Relaxed crystal structures

Rb2Pt(CN)4 (Imma), relaxed in HSE06:
{"group": "Imma", "cell": {"a": 7.752, "b": 11.122, "c": 11.302}, "sites": [["Rb", "4a", 0, 0, 0], ["Rb", "4e", 0, 0.25, 0.713], ["Pt", "4c", 0.25, 0.25, 0.25], ["C", "8g", 0.25, 0.0718, 0.25], ["C", "8i", 0.2344, 0.25, 0.0752], ["N", "8g", 0.25, 0.5324, 0.25], ["N", "8i", 0.2181, 0.25, 0.9732]]}

Sm2(CN2)3 (C2/m), relaxed in HSE06:
{"group": "C2/m", "cell": {"a": 14.633, "b": 3.907, "c": 5.268, "beta": 96.26}, "sites": [["Sm", "4i", 0.1346, 0, 0.5712], ["C", "2a", 0, 0, 0], ["C", "4i", 0.3282, 0, 0.9057], ["N", "4i", 0.0107, 0, 0.2328], ["N", "4i", 0.3105, 0, 0.6706], ["N", "4i", 0.3428, 0, 0.1353]]}

K2Pt(CN)4 (Pccn), relaxed in HSE06:
{"group": "Pccn", "cell": {"a": 9.059, "b": 13.669, "c": 7.486}, "sites": [["K", "8e", 0.1513, 0.6016, 0.2033], ["Pt", "4c", 0.25, 0.25, 0.4256], ["C", "8e", 0.0394, 0.2107, 0.9315], ["C", "8e", 0.1974, 0.1096, 0.4188], ["N", "8e", 0.0833, 0.6871, 0.5608], ["N", "8e", 0.1688, 0.0272, 0.4084]]}

Lu2(CN2)3 (R-3c), relaxed in HSE06:
{"group": "R-3c", "cell": {"a": 6.326, "c": 29.374}, "sites": [["Lu", "12c", 0, 0, 0.1638], ["C", "18e", 0.2952, 0, 0.25], ["N", "36f", 0.0049, 0.4114, 0.9558]]}

Sm2(CN2)3 (R-3c), relaxed in HSE06:
{"group": "R-3c", "cell": {"a": 6.688, "c": 29.859}, "sites": [["Sm", "12c", 0, 0, 0.1622], ["C", "18e", 0.2864, 0, 0.25], ["N", "36f", 0.0105, 0.4215, 0.9546]]}
